Relaxed structures: BiSAt

In BiSAt, every Bi atom was replaced by As, Y or Sb. Each began in the structure of BiSAt, and the atoms and the lattice relaxed within its symmetry.

BiSAt (P21/m), relaxed in r2SCAN (our DFT code):
{"group": "P2_1/m", "cell": {"a": 7.395, "b": 4.238, "c": 7.425, "beta": 96.02}, "sites": [["At", "2e", 0.2853, 0.25, 0.6215], ["Bi", "2e", 0.0045, 0.25, 0.2196], ["S", "2e", 0.1966, 0.75, 0.0989]]}

BiSAt (P21/m), relaxed in PBEsol (our DFT code):
{"group": "P2_1/m", "cell": {"a": 7.109, "b": 4.174, "c": 7.306, "beta": 95.91}, "sites": [["At", "2e", 0.2946, 0.25, 0.6192], ["Bi", "2e", 0.0083, 0.25, 0.2227], ["S", "2e", 0.2082, 0.75, 0.0989]]}

BiSAt (P21/m), relaxed in LDA+SOC (VASP):
{"group": "P2_1/m", "cell": {"a": 6.932, "b": 4.128, "c": 7.173, "beta": 96.94}, "sites": [["At", "2e", 0.3145, 0.25, 0.6303], ["Bi", "2e", 0.0129, 0.25, 0.2297], ["S", "2e", 0.2165, 0.75, 0.1017]]}

BiSAt (P21/m), relaxed in r2SCAN+D3(BJ)+SOC (our DFT code):
{"group": "P2_1/m", "cell": {"a": 7.216, "b": 4.191, "c": 7.284, "beta": 96.96}, "sites": [["At", "2e", 0.306, 0.25, 0.6309], ["Bi", "2e", 0.0072, 0.25, 0.2258], ["S", "2e", 0.2046, 0.75, 0.1017]]}

BiSAt (P21/m), relaxed in HSE03 (VASP):
{"group": "P2_1/m", "cell": {"a": 7.436, "b": 4.232, "c": 7.601, "beta": 95.47}, "sites": [["At", "2e", 0.3802, 0.25, 0.7254], ["Bi", "2e", 0.2182, 0.75, 0.0033], ["S", "2e", 0.0962, 0.25, 0.1891]]}

BiSAt (P21/m), relaxed in HSE06 (VASP):
{"group": "P2_1/m", "cell": {"a": 7.428, "b": 4.229, "c": 7.669, "beta": 95.26}, "sites": [["At", "2e", 0.3809, 0.25, 0.7277], ["Bi", "2e", 0.2179, 0.75, 0.0025], ["S", "2e", 0.0957, 0.25, 0.1869]]}

AsSAt (P21/m), relaxed in PBEsol (our DFT code):
{"group": "P2_1/m", "cell": {"a": 6.664, "b": 3.872, "c": 6.974, "beta": 94.29}, "sites": [["As", "2e", 0.2128, 0.75, 0.9939], ["At", "2e", 0.38, 0.25, 0.7155], ["S", "2e", 0.0953, 0.25, 0.1887]]}

AsSAt (P21/m), relaxed in HSE03 (VASP):
{"group": "P2_1/m", "cell": {"a": 6.858, "b": 3.923, "c": 7.496, "beta": 91.95}, "sites": [["As", "2e", 0.205, 0.75, 0.9852], ["At", "2e", 0.3756, 0.25, 0.7318], ["S", "2e", 0.0847, 0.25, 0.1704]]}

AsSAt (P21/m), relaxed in HSE06 (VASP):
{"group": "P2_1/m", "cell": {"a": 6.858, "b": 3.919, "c": 7.505, "beta": 92.04}, "sites": [["As", "2e", 0.2047, 0.75, 0.9846], ["At", "2e", 0.3738, 0.25, 0.7319], ["S", "2e", 0.085, 0.25, 0.1698]]}

AsSAt (P21/m), relaxed in LDA (CP2K):
{"group": "P2_1/m", "cell": {"a": 6.582, "b": 3.847, "c": 6.893, "beta": 96.31}, "sites": [["As", "2e", 0.215, 0.75, 0.9968], ["At", "2e", 0.3696, 0.25, 0.7084], ["S", "2e", 0.103, 0.25, 0.192]]}

YSAt (P21/m), relaxed in PBEsol (our DFT code):
{"group": "P2_1/m", "cell": {"a": 7.084, "b": 4.17, "c": 7.245, "beta": 98.45}, "sites": [["At", "2e", 0.2748, 0.25, 0.6186], ["S", "2e", 0.1928, 0.75, 0.1183], ["Y", "2e", 0.0069, 0.25, 0.2165]]}

YSAt (P21/m), relaxed in r2SCAN+D3(BJ)+SOC (our DFT code):
{"group": "P2_1/m", "cell": {"a": 7.001, "b": 4.209, "c": 7.324, "beta": 97.67}, "sites": [["At", "2e", 0.2779, 0.25, 0.6177], ["S", "2e", 0.1975, 0.75, 0.112], ["Y", "2e", 0.012, 0.25, 0.216]]}

YSAt (P21/m), relaxed in HSE03 (VASP):
{"group": "P2_1/m", "cell": {"a": 7.385, "b": 4.226, "c": 7.566, "beta": 99.6}, "sites": [["At", "2e", 0.3774, 0.25, 0.7443], ["S", "2e", 0.1203, 0.25, 0.1799], ["Y", "2e", 0.214, 0.75, 0.0074]]}

YSAt (P21/m), relaxed in HSE06 (VASP):
{"group": "P2_1/m", "cell": {"a": 7.378, "b": 4.223, "c": 7.571, "beta": 99.6}, "sites": [["At", "2e", 0.3773, 0.25, 0.7448], ["S", "2e", 0.1202, 0.25, 0.1801], ["Y", "2e", 0.2141, 0.75, 0.0076]]}

YSAt (P21/m), relaxed in LDA (CP2K):
{"group": "P2_1/m", "cell": {"a": 6.894, "b": 4.118, "c": 7.104, "beta": 99.3}, "sites": [["At", "2e", 0.2838, 0.25, 0.6253], ["S", "2e", 0.1977, 0.75, 0.1217], ["Y", "2e", 0.007, 0.25, 0.2188]]}

SbSAt (P21/m), relaxed in PBEsol (our DFT code):
{"group": "P2_1/m", "cell": {"a": 7.065, "b": 4.092, "c": 7.123, "beta": 94.4}, "sites": [["At", "2e", 0.3763, 0.25, 0.7009], ["S", "2e", 0.0932, 0.25, 0.1972], ["Sb", "2e", 0.2212, 0.75, 0.9999]]}

SbSAt (P21/m), relaxed in LDA+SOC (VASP):
{"group": "P2_1/m", "cell": {"a": 6.842, "b": 4.054, "c": 7.053, "beta": 96.46}, "sites": [["At", "2e", 0.363, 0.25, 0.6824], ["S", "2e", 0.105, 0.25, 0.1987], ["Sb", "2e", 0.23, 0.75, 0.0006]]}

SbSAt (P21/m), relaxed in HSE03 (VASP):
{"group": "P2_1/m", "cell": {"a": 7.352, "b": 4.151, "c": 7.556, "beta": 91.55}, "sites": [["At", "2e", 0.3736, 0.25, 0.7219], ["S", "2e", 0.0759, 0.25, 0.1804], ["Sb", "2e", 0.2125, 0.75, 0.9956]]}

SbSAt (P21/m), relaxed in HSE06 (VASP):
{"group": "P2_1/m", "cell": {"a": 7.37, "b": 4.148, "c": 7.547, "beta": 91.43}, "sites": [["At", "2e", 0.3721, 0.25, 0.7221], ["S", "2e", 0.0747, 0.25, 0.1802], ["Sb", "2e", 0.2119, 0.75, 0.9955]]}

SbSAt (P21/m), relaxed in LDA (CP2K):
{"group": "P2_1/m", "cell": {"a": 6.986, "b": 4.068, "c": 6.991, "beta": 96.46}, "sites": [["At", "2e", 0.3665, 0.25, 0.692], ["S", "2e", 0.1011, 0.25, 0.2035], ["Sb", "2e", 0.2242, 0.75, 0.0025]]}

YSAt (P21/m), held on the lattice of BiSAt, relaxed in r2SCAN (our DFT code):
{"group": "P2_1/m", "cell": {"a": 7.406, "b": 4.237, "c": 7.42, "beta": 96.11}, "sites": [["At", "2e", 0.2599, 0.25, 0.6077], ["S", "2e", 0.1835, 0.75, 0.1078], ["Y", "2e", 0.0091, 0.25, 0.2137]]}

YSAt (P21/m), held on the lattice of BiSAt, relaxed in PBEsol (our DFT code):
{"group": "P2_1/m", "cell": {"a": 7.098, "b": 4.174, "c": 7.307, "beta": 95.97}, "sites": [["At", "2e", 0.2698, 0.25, 0.6069], ["S", "2e", 0.1915, 0.75, 0.1084], ["Y", "2e", 0.0083, 0.25, 0.2148]]}

YSAt (P21/m), held on the lattice of BiSAt, relaxed in r2SCAN+D3(BJ)+SOC (our DFT code):
{"group": "P2_1/m", "cell": {"a": 7.215, "b": 4.19, "c": 7.284, "beta": 97.0}, "sites": [["At", "2e", 0.2734, 0.25, 0.6154], ["S", "2e", 0.1923, 0.75, 0.1107], ["Y", "2e", 0.011, 0.25, 0.2168]]}

YSAt (P21/m), held on the lattice of BiSAt, relaxed in HSE03 (VASP):
{"group": "P2_1/m", "cell": {"a": 7.434, "b": 4.232, "c": 7.604, "beta": 95.72}, "sites": [["At", "2e", 0.3951, 0.25, 0.7501], ["S", "2e", 0.1063, 0.25, 0.1775], ["Y", "2e", 0.2125, 0.75, 0.0086]]}

YSAt (P21/m), held on the lattice of BiSAt, relaxed in HSE06 (VASP):
{"group": "P2_1/m", "cell": {"a": 7.427, "b": 4.229, "c": 7.667, "beta": 95.55}, "sites": [["At", "2e", 0.3957, 0.25, 0.7523], ["S", "2e", 0.1057, 0.25, 0.1762], ["Y", "2e", 0.2125, 0.75, 0.0086]]}

YSAt (P21/m), held on the lattice of BiSAt, relaxed in LDA (CP2K):
{"group": "P2_1/m", "cell": {"a": 6.928, "b": 4.145, "c": 7.232, "beta": 96.92}, "sites": [["At", "2e", 0.2759, 0.25, 0.6125], ["S", "2e", 0.1945, 0.75, 0.1118], ["Y", "2e", 0.008, 0.25, 0.2157]]}
